Relaxed structures from a DFT study of Ru(chd)(CO)3 adsorbed on Ru(0001)

They can include metastable forms and reference structures, such as a clean host or a free molecule. Learned potentials proposed many of the starting structures, and made any amorphous part.

A slab (C9H8O3Ru101), relaxed in rev-vdW-DF2 with the first 50 atoms held:
121
Lattice="13.5531 0 0 -6.7765 11.7373 0 0 0 25" pbc="T T F"
Ru 0 1.565 6
Ru 2.711 1.565 6
Ru 5.421 1.565 6
Ru 8.132 1.565 6
Ru 10.842 1.565 6
Ru -1.355 3.912 6
Ru 1.355 3.912 6
Ru 4.066 3.912 6
Ru 6.777 3.912 6
Ru 9.487 3.912 6
Ru -2.711 6.26 6
Ru 0 6.26 6
Ru 2.711 6.26 6
Ru 5.421 6.26 6
Ru 8.132 6.26 6
Ru -4.066 8.607 6
Ru -1.355 8.607 6
Ru 1.355 8.607 6
Ru 4.066 8.607 6
Ru 6.776 8.607 6
Ru -5.421 10.955 6
Ru -2.711 10.955 6
Ru 0 10.955 6
Ru 2.711 10.955 6
Ru 5.421 10.955 6
Ru 1.355 0.782 8.138
Ru 4.066 0.782 8.138
Ru 6.777 0.782 8.138
Ru 9.487 0.782 8.138
Ru 12.198 0.782 8.138
Ru 0 3.13 8.138
Ru 2.711 3.13 8.138
Ru 5.421 3.13 8.138
Ru 8.132 3.13 8.138
Ru 10.843 3.13 8.138
Ru -1.355 5.477 8.138
Ru 1.355 5.477 8.138
Ru 4.066 5.477 8.138
Ru 6.777 5.477 8.138
Ru 9.487 5.477 8.138
Ru -2.711 7.825 8.138
Ru 0 7.825 8.138
Ru 2.711 7.825 8.138
Ru 5.421 7.825 8.138
Ru 8.132 7.825 8.138
Ru -4.066 10.172 8.138
Ru -1.355 10.172 8.138
Ru 1.355 10.172 8.138
Ru 4.066 10.172 8.138
Ru 6.777 10.172 8.138
Ru -0.003 1.566 10.277
Ru 2.711 1.563 10.275
Ru 5.42 1.563 10.275
Ru 8.134 1.567 10.276
Ru 10.842 1.568 10.264
Ru -1.359 3.911 10.264
Ru 1.357 3.904 10.268
Ru 4.066 3.922 10.274
Ru 6.774 3.905 10.268
Ru 9.489 3.911 10.264
Ru -2.712 6.257 10.276
Ru -0.007 6.266 10.268
Ru 2.731 6.274 10.285
Ru 5.397 6.274 10.291
Ru 8.137 6.265 10.268
Ru -4.064 8.609 10.275
Ru -1.359 8.61 10.274
Ru 1.364 8.602 10.28
Ru 4.063 8.583 10.285
Ru 6.768 8.603 10.274
Ru -5.419 10.955 10.275
Ru -2.712 10.956 10.267
Ru -0.004 10.957 10.274
Ru 2.702 10.958 10.268
Ru 5.429 10.957 10.268
Ru 1.355 0.782 12.336
Ru 4.068 0.781 12.336
Ru 6.776 0.783 12.338
Ru 9.467 0.808 12.325
Ru 12.217 0.806 12.324
Ru -0.011 3.101 12.324
Ru 2.72 3.09 12.329
Ru 5.414 3.093 12.33
Ru 8.145 3.102 12.326
Ru 10.844 3.129 12.344
Ru 1.288 5.433 12.333
Ru 6.848 5.436 12.335
Ru -1.387 5.482 12.325
Ru 9.519 5.48 12.326
Ru -2.71 7.825 12.338
Ru 8.162 7.85 12.329
Ru -0.035 7.85 12.331
Ru -4.064 10.172 12.336
Ru -1.357 10.173 12.336
Ru 1.315 10.191 12.331
Ru 6.815 10.183 12.33
Ru 4.07 10.252 12.334
Ru 4.074 5.421 12.516
Ru 5.476 7.846 12.518
Ru 2.644 7.862 12.545
C 2.486 6.157 13.949
C 5.672 6.143 14.008
C 4.016 8.854 13.95
O 1.505 5.547 14.454
O 6.684 5.557 14.457
O 4.05 10.008 14.455
Ru 4.09 7.029 14.771
H 3.474 4.649 16.263
H 5.75 8.835 16.271
C 3.978 5.59 16.505
C 5.235 7.899 16.51
H 5.924 4.707 16.686
H 2.055 6.67 16.738
C 3.144 6.728 16.719
H 7.026 6.733 16.662
C 3.826 7.98 16.723
H 3.284 8.927 16.744
C 5.321 5.478 17.186
C 6.061 6.827 17.179
H 5.155 5.122 18.22
H 6.291 7.16 18.208

A slab (C9H8O3Ru101), relaxed in rev-vdW-DF2 with the first 50 atoms held:
121
Lattice="13.5531 0 0 -6.7765 11.7373 0 0 0 25" pbc="T T F"
Ru 0 1.565 6
Ru 2.711 1.565 6
Ru 5.421 1.565 6
Ru 8.132 1.565 6
Ru 10.842 1.565 6
Ru -1.355 3.912 6
Ru 1.355 3.912 6
Ru 4.066 3.912 6
Ru 6.777 3.912 6
Ru 9.487 3.912 6
Ru -2.711 6.26 6
Ru 0 6.26 6
Ru 2.711 6.26 6
Ru 5.421 6.26 6
Ru 8.132 6.26 6
Ru -4.066 8.607 6
Ru -1.355 8.607 6
Ru 1.355 8.607 6
Ru 4.066 8.607 6
Ru 6.776 8.607 6
Ru -5.421 10.955 6
Ru -2.711 10.955 6
Ru 0 10.955 6
Ru 2.711 10.955 6
Ru 5.421 10.955 6
Ru 1.355 0.782 8.138
Ru 4.066 0.782 8.138
Ru 6.777 0.782 8.138
Ru 9.487 0.782 8.138
Ru 12.198 0.782 8.138
Ru 0 3.13 8.138
Ru 2.711 3.13 8.138
Ru 5.421 3.13 8.138
Ru 8.132 3.13 8.138
Ru 10.843 3.13 8.138
Ru -1.355 5.477 8.138
Ru 1.355 5.477 8.138
Ru 4.066 5.477 8.138
Ru 6.777 5.477 8.138
Ru 9.487 5.477 8.138
Ru -2.711 7.825 8.138
Ru 0 7.825 8.138
Ru 2.711 7.825 8.138
Ru 5.421 7.825 8.138
Ru 8.132 7.825 8.138
Ru -4.066 10.172 8.138
Ru -1.355 10.172 8.138
Ru 1.355 10.172 8.138
Ru 4.066 10.172 8.138
Ru 6.777 10.172 8.138
Ru 8.138 1.57 10.245
Ru 2.706 10.951 10.248
Ru -0.007 1.568 10.275
Ru 2.707 1.564 10.276
Ru 5.416 1.569 10.265
Ru 10.83 1.554 10.284
Ru -1.344 3.919 10.274
Ru 1.354 3.907 10.278
Ru 4.071 3.913 10.28
Ru 6.769 3.912 10.256
Ru 9.499 3.922 10.263
Ru -2.71 6.263 10.274
Ru -0.002 6.264 10.278
Ru 2.708 6.257 10.278
Ru 5.42 6.266 10.283
Ru 8.129 6.265 10.282
Ru -4.072 8.61 10.276
Ru -1.358 8.608 10.286
Ru 1.356 8.609 10.276
Ru 4.071 8.608 10.278
Ru 6.777 8.612 10.269
Ru 0.006 10.946 10.263
Ru -5.422 10.952 10.276
Ru -2.712 10.954 10.273
Ru 5.417 10.957 10.28
Ru 1.351 0.781 12.338
Ru 4.011 0.797 12.333
Ru 12.219 0.751 12.338
Ru 0.025 3.136 12.335
Ru 2.716 3.126 12.341
Ru -1.352 5.495 12.335
Ru 1.356 5.473 12.34
Ru 4.027 5.503 12.336
Ru 9.509 5.521 12.327
Ru -2.722 7.818 12.338
Ru 0.001 7.812 12.336
Ru 2.712 7.825 12.337
Ru 8.136 7.838 12.336
Ru 5.411 7.855 12.336
Ru -1.368 10.135 12.349
Ru 1.388 10.148 12.329
Ru -4.074 10.167 12.342
Ru 4.065 10.162 12.339
Ru 6.78 10.177 12.344
Ru 6.731 0.74 12.396
Ru 9.46 0.779 12.447
Ru 5.378 3.095 12.426
Ru 8.151 3.134 12.374
Ru 10.884 3.146 12.358
Ru 6.764 5.519 12.368
C 6.746 3.703 13.859
C 9.563 2.088 14.018
C 6.549 0.122 14.232
O 6.679 4.84 14.421
O 10.586 2.648 14.469
Ru 7.644 1.923 14.698
O -0.7 10.968 14.883
H 8.441 4.342 16
C 8.349 3.305 16.334
H 1.334 11.353 16.369
C 8.183 0.696 16.519
H 10.318 0.832 16.466
C 7.034 2.814 16.582
H 6.141 3.439 16.567
C 6.956 1.397 16.717
H 5.998 0.883 16.799
H 10.449 3.137 16.786
C 9.485 1.202 17.083
C 9.494 2.736 17.143
H 9.627 0.759 18.086
H 9.369 3.084 18.184

A slab (C9H8O3Ru101), relaxed in rev-vdW-DF2 with the first 50 atoms held:
121
Lattice="13.5531 0 0 -6.7765 11.7373 0 0 0 25" pbc="T T F"
Ru 0 1.565 6
Ru 2.711 1.565 6
Ru 5.421 1.565 6
Ru 8.132 1.565 6
Ru 10.842 1.565 6
Ru -1.355 3.912 6
Ru 1.355 3.912 6
Ru 4.066 3.912 6
Ru 6.777 3.912 6
Ru 9.487 3.912 6
Ru -2.711 6.26 6
Ru 0 6.26 6
Ru 2.711 6.26 6
Ru 5.421 6.26 6
Ru 8.132 6.26 6
Ru -4.066 8.607 6
Ru -1.355 8.607 6
Ru 1.355 8.607 6
Ru 4.066 8.607 6
Ru 6.776 8.607 6
Ru -5.421 10.955 6
Ru -2.711 10.955 6
Ru 0 10.955 6
Ru 2.711 10.955 6
Ru 5.421 10.955 6
Ru 1.355 0.782 8.138
Ru 4.066 0.782 8.138
Ru 6.777 0.782 8.138
Ru 9.487 0.782 8.138
Ru 12.198 0.782 8.138
Ru 0 3.13 8.138
Ru 2.711 3.13 8.138
Ru 5.421 3.13 8.138
Ru 8.132 3.13 8.138
Ru 10.843 3.13 8.138
Ru -1.355 5.477 8.138
Ru 1.355 5.477 8.138
Ru 4.066 5.477 8.138
Ru 6.777 5.477 8.138
Ru 9.487 5.477 8.138
Ru -2.711 7.825 8.138
Ru 0 7.825 8.138
Ru 2.711 7.825 8.138
Ru 5.421 7.825 8.138
Ru 8.132 7.825 8.138
Ru -4.066 10.172 8.138
Ru -1.355 10.172 8.138
Ru 1.355 10.172 8.138
Ru 4.066 10.172 8.138
Ru 6.777 10.172 8.138
Ru 6.761 3.918 10.243
Ru 8.127 1.549 10.253
Ru -0.003 1.563 10.278
Ru 2.714 1.569 10.28
Ru 5.422 1.562 10.251
Ru 10.842 1.559 10.275
Ru -1.352 3.912 10.276
Ru 1.361 3.915 10.275
Ru 4.074 3.902 10.285
Ru 9.495 3.92 10.256
Ru -2.721 6.26 10.283
Ru -0.001 6.255 10.277
Ru 2.695 6.266 10.274
Ru 5.41 6.27 10.27
Ru 8.133 6.26 10.253
Ru -4.068 8.611 10.287
Ru -1.355 8.603 10.279
Ru 1.356 8.613 10.28
Ru 4.064 8.61 10.277
Ru 6.78 8.609 10.287
Ru -5.422 10.959 10.269
Ru -2.717 10.953 10.278
Ru -0.002 10.954 10.276
Ru 2.714 10.956 10.289
Ru 5.425 10.959 10.276
Ru 1.353 0.789 12.343
Ru 4.065 0.775 12.339
Ru 6.742 0.759 12.326
Ru 12.213 0.777 12.343
Ru 0.008 3.132 12.341
Ru 2.688 3.103 12.341
Ru 8.176 3.096 12.337
Ru 10.902 3.145 12.327
Ru -1.362 5.475 12.342
Ru 1.331 5.483 12.336
Ru -2.677 7.847 12.338
Ru 0.001 7.823 12.34
Ru 2.702 7.841 12.335
Ru 5.395 7.875 12.331
Ru -4.056 10.201 12.335
Ru -1.356 10.172 12.338
Ru 1.35 10.157 12.337
Ru 4.08 10.163 12.339
Ru 6.774 10.189 12.338
Ru 9.493 0.759 12.377
Ru 9.534 5.439 12.43
Ru 4.02 5.505 12.361
Ru 6.742 5.479 12.407
Ru 8.142 7.867 12.377
Ru 5.452 3.12 12.452
C 8.142 6.068 13.836
C 5.403 4.508 13.943
C 8.432 2.458 14.193
O 4.451 5.085 14.508
O 8.209 7.167 14.457
O 9.019 1.479 14.623
Ru 7.406 4.146 14.673
H 9.581 5.277 16.11
H 5.909 2.258 16.243
C 8.749 4.614 16.365
C 6.724 2.958 16.451
H 7.322 6.315 16.547
H 9.948 2.854 16.622
C 6.376 4.335 16.603
H 5.349 4.697 16.613
C 7.47 5.235 16.567
H 8.161 1.409 16.87
C 9.11 3.358 17.124
C 7.901 2.413 17.231
H 9.48 3.652 18.124
H 7.58 2.295 18.281

A slab (C9H8O3Ru101), relaxed in rev-vdW-DF2 with the first 50 atoms held:
121
Lattice="13.5531 0 0 -6.7765 11.7373 0 0 0 25" pbc="T T F"
Ru 0 1.565 6
Ru 2.711 1.565 6
Ru 5.421 1.565 6
Ru 8.132 1.565 6
Ru 10.842 1.565 6
Ru -1.355 3.912 6
Ru 1.355 3.912 6
Ru 4.066 3.912 6
Ru 6.777 3.912 6
Ru 9.487 3.912 6
Ru -2.711 6.26 6
Ru 0 6.26 6
Ru 2.711 6.26 6
Ru 5.421 6.26 6
Ru 8.132 6.26 6
Ru -4.066 8.607 6
Ru -1.355 8.607 6
Ru 1.355 8.607 6
Ru 4.066 8.607 6
Ru 6.776 8.607 6
Ru -5.421 10.955 6
Ru -2.711 10.955 6
Ru 0 10.955 6
Ru 2.711 10.955 6
Ru 5.421 10.955 6
Ru 1.355 0.782 8.138
Ru 4.066 0.782 8.138
Ru 6.777 0.782 8.138
Ru 9.487 0.782 8.138
Ru 12.198 0.782 8.138
Ru 0 3.13 8.138
Ru 2.711 3.13 8.138
Ru 5.421 3.13 8.138
Ru 8.132 3.13 8.138
Ru 10.843 3.13 8.138
Ru -1.355 5.477 8.138
Ru 1.355 5.477 8.138
Ru 4.066 5.477 8.138
Ru 6.777 5.477 8.138
Ru 9.487 5.477 8.138
Ru -2.711 7.825 8.138
Ru 0 7.825 8.138
Ru 2.711 7.825 8.138
Ru 5.421 7.825 8.138
Ru 8.132 7.825 8.138
Ru -4.066 10.172 8.138
Ru -1.355 10.172 8.138
Ru 1.355 10.172 8.138
Ru 4.066 10.172 8.138
Ru 6.777 10.172 8.138
Ru 8.135 1.566 10.241
Ru 10.834 1.551 10.248
Ru 0.007 1.565 10.275
Ru 2.712 1.565 10.266
Ru 5.43 1.573 10.285
Ru -1.357 3.921 10.267
Ru 1.361 3.916 10.277
Ru 4.073 3.913 10.278
Ru 6.791 3.906 10.287
Ru 9.491 3.92 10.26
Ru -0.027 6.244 10.299
Ru -2.695 6.26 10.265
Ru 2.705 6.259 10.282
Ru 5.406 6.264 10.277
Ru 8.105 6.276 10.256
Ru -4.066 8.615 10.278
Ru -1.348 8.615 10.277
Ru 1.353 8.602 10.28
Ru 4.067 8.609 10.274
Ru 6.771 8.612 10.27
Ru 2.705 10.948 10.276
Ru -5.418 10.961 10.279
Ru -2.71 10.96 10.266
Ru 0 10.959 10.278
Ru 5.418 10.952 10.272
Ru 12.199 0.739 12.318
Ru 1.369 0.766 12.333
Ru 4.072 0.784 12.343
Ru 6.79 0.793 12.337
Ru 9.481 0.778 12.333
Ru 2.747 3.129 12.332
Ru 5.402 3.11 12.344
Ru 1.376 5.492 12.345
Ru 4.037 5.484 12.336
Ru 0.031 7.834 12.343
Ru 2.708 7.825 12.34
Ru 5.411 7.843 12.335
Ru 8.096 7.875 12.32
Ru -4.082 10.199 12.331
Ru -1.333 10.22 12.329
Ru 1.356 10.165 12.34
Ru 4.067 10.17 12.338
Ru 6.779 10.178 12.338
Ru 10.841 3.035 12.374
Ru 0.064 3.104 12.359
Ru 6.74 5.493 12.363
Ru 9.467 5.546 12.361
Ru -2.698 7.906 12.362
Ru 8.217 3.134 12.457
Ru -1.372 5.484 12.582
C -1.475 3.689 13.868
C 8.242 4.529 13.962
C -2.764 6.392 13.964
O -0.498 3.16 14.461
O 7.227 5.072 14.459
O -2.734 7.522 14.504
Ru 10.272 4.547 14.633
H 10.368 1.955 15.955
H 7.96 2.684 16.167
C 10.08 2.964 16.269
H 9.07 6.535 16.27
C 9.379 5.5 16.442
H -1.377 3.563 16.567
C 11.13 3.869 16.566
C -2.783 5.25 16.624
H -2.028 6.034 16.702
H 7.363 4.844 16.829
C 8.7 3.118 16.857
C 8.384 4.595 17.141
H 8.646 2.515 17.782
H 8.447 4.802 18.224
